Relaxed surfaces of LaCuSi (P63/mmc)

Miller indices refer to the conventional cell with roughly a = 4.2 Å, c = 8.0 Å. A slab's termination, or an adsorbate's site, needn't be the most stable one. Unless it was free, the lattice is the bulk crystal's, which may come from another functional.

A (10-12) slab (10 Cu, 10 La and 10 Si atoms), relaxed in PBEsol:
30
Lattice="4.1797 0 0 0 10.9496 0 0 0 27.4079" pbc="T T F"
Cu 2.09 0.621 8.067
Si 0 6.317 8.101
La 2.09 8.474 8.176
La 0 3.126 8.359
Si 0 0.003 8.737
Cu 2.09 5.4 8.731
Cu 0 9.159 10.384
Si 2.09 3.723 10.49
La 2.09 0.599 11.034
La 0 6.106 11.061
Cu 0 2.935 11.392
Si 2.09 8.476 11.4
Si 0 1.433 13.247
Cu 2.09 6.907 13.232
La 2.09 3.77 13.704
La 0 9.245 13.704
Cu 2.09 0.632 14.176
Si 0 6.107 14.161
Cu 0 4.604 16.016
Si 2.09 10.013 16.008
La 0 1.433 16.347
La 2.09 6.941 16.374
Si 2.09 3.816 16.918
Cu 0 9.33 17.024
Cu 2.09 2.14 18.677
Si 0 7.537 18.671
La 0 4.413 19.049
La 2.09 10.015 19.232
Si 0 1.222 19.307
Cu 2.09 6.919 19.34

A (11-24) slab (16 Cu, 16 La and 16 Si atoms), relaxed in PBEsol:
48
Lattice="7.2395 0 0 0 11.7202 0 0 0 25.8936" pbc="T T F"
La 3.722 4.489 7.913
La 3.517 10.349 7.913
Si 4.815 1.713 8.079
Si 2.424 7.573 8.079
Cu 2.545 1.378 8.155
Cu 4.695 7.238 8.155
La 0.038 2.843 9.223
La 7.201 8.703 9.223
Cu 1.265 5.816 9.251
Si 6.138 5.806 9.322
Si 1.102 11.666 9.322
Cu 5.975 11.676 9.251
Cu 4.857 4.187 10.612
Cu 2.383 10.048 10.612
Si 2.427 4.256 10.68
Si 4.813 10.116 10.68
La 3.62 1.316 10.887
La 3.619 7.176 10.887
Cu 1.228 2.796 12.161
Si 6.056 2.814 12.16
La 7.23 5.747 12.249
Si 1.183 8.674 12.16
Cu 6.011 8.656 12.161
La 0.009 11.607 12.249
La 3.629 4.278 13.645
La 3.611 10.138 13.645
Si 2.437 1.35 13.733
Cu 4.848 1.369 13.733
Cu 2.392 7.229 13.733
Si 4.803 7.211 13.733
La 0.001 2.849 15.007
La -0.001 8.709 15.007
Si 1.193 5.769 15.214
Si 6.046 11.629 15.214
Cu 6.002 5.837 15.281
Cu 1.237 11.698 15.281
Cu 2.355 4.209 16.643
Si 4.722 4.219 16.571
Si 2.518 10.079 16.571
Cu 4.885 10.069 16.643
La 3.658 1.322 16.671
La 3.582 7.182 16.671
Cu 6.164 2.787 17.738
Cu 1.075 8.647 17.738
Si 1.196 2.452 17.814
Si 6.044 8.312 17.814
La 7.137 5.536 17.981
La 0.103 11.396 17.981

A (10-13) slab (20 Cu, 20 La and 20 Si atoms), relaxed in PBEsol:
60
Lattice="8.3595 0 0 2.0899 13.6164 0 0 0 26.559" pbc="T T F"
La 8.359 3.161 8.102
Si 8.358 6.037 8.604
Si 4.181 6.086 8.654
La 2.093 8.065 8.78
La 6.267 8.067 8.78
Cu 2.108 4.959 9.049
Cu 6.251 4.958 9.049
Cu 2.092 10.953 9.492
Cu 6.268 10.951 9.515
Si 4.176 10.122 9.993
Si 8.363 10.133 9.99
La 4.182 13.177 10.027
La 8.358 13.177 10.029
Si 2.094 2.733 10.149
Si 6.266 2.732 10.149
Cu 8.36 1.743 10.771
Cu 4.18 1.754 10.81
Cu 4.179 7.856 10.903
Cu 8.36 7.88 10.93
La 4.18 4.788 11.242
La 8.358 4.869 11.352
Si 2.103 7.119 11.922
Si 6.256 7.12 11.922
Si 2.09 13.445 12.218
Si 6.27 13.421 12.202
La 2.094 10.19 12.363
La 6.265 10.181 12.361
Cu 4.168 12.46 13.001
Cu 8.371 12.458 13.001
La 2.09 2.069 13.279
La 6.27 2.069 13.279
Cu 2.101 5.294 13.558
Cu 6.258 5.296 13.558
La 4.176 7.565 14.196
La 8.364 7.574 14.198
Si 4.179 4.31 14.341
Si 8.359 4.334 14.357
Si 4.166 10.635 14.637
Si 8.373 10.634 14.637
La 6.271 12.885 15.207
La 2.09 12.966 15.317
Cu 6.269 9.875 15.629
Cu 8.36 2.384 15.749
Cu 2.09 9.899 15.656
Cu 4.179 2.395 15.788
Si 2.086 1.405 16.41
Si 6.273 1.406 16.41
La 2.087 4.578 16.532
La 6.271 4.578 16.53
Si 2.093 7.633 16.566
Si 6.266 7.622 16.569
Cu 8.361 6.804 17.044
Cu 4.177 6.801 17.067
Cu 4.161 12.795 17.51
Cu 8.378 12.797 17.51
La 4.177 9.69 17.779
La 8.362 9.687 17.779
Si 2.088 11.669 17.905
Si 6.271 11.717 17.955
La 4.18 0.978 18.457

A (20-23) slab (14 Cu, 14 La and 14 Si atoms), relaxed in PBEsol with the first 15 atoms held:
42
Lattice="4.1797 0 0 2.0899 19.694 0 0 0 26.4608" pbc="T T F"
Si 4.18 13.324 11.595
La 2.09 15.702 11.721
Si 4.18 18.081 11.846
Cu 2.09 7.901 12.35
La 4.18 10.28 12.475
Cu 2.09 12.658 12.601
Si 4.18 2.479 13.105
La 2.09 4.857 13.23
Si 4.18 7.236 13.356
Cu 4.18 16.75 13.859
La 2.09 19.129 13.985
Cu 2.09 1.813 14.111
Si 2.09 11.328 14.614
La 4.18 13.706 14.74
Si 2.09 16.085 14.866
Cu 2.09 0.948 8.111
La 4.18 3.249 8.187
La 4.18 17.58 8.604
Si 4.18 0.351 8.839
Si 2.09 15.428 8.763
Cu 4.18 14.635 9.545
Cu 4.18 9.834 9.585
La 2.09 12.352 9.556
Si 2.09 4.426 10.005
La 4.18 6.833 10.288
Si 2.09 9.247 10.293
Cu 2.09 18.6 10.741
La 2.09 1.362 11.054
Cu 4.18 3.779 11.098
Cu 4.18 5.856 15.359
La 2.09 8.218 15.548
Cu 4.18 10.759 15.658
Si 2.09 0.436 16.111
Si 2.09 5.045 16.159
La 4.18 2.918 16.322
Cu 2.09 14.823 16.919
La 4.18 17.096 16.918
Cu 2.09 19.584 16.865
Si 4.18 9.486 17.613
Si 4.18 14.063 17.695
La 2.09 11.865 17.845
Cu 2.09 8.962 18.412
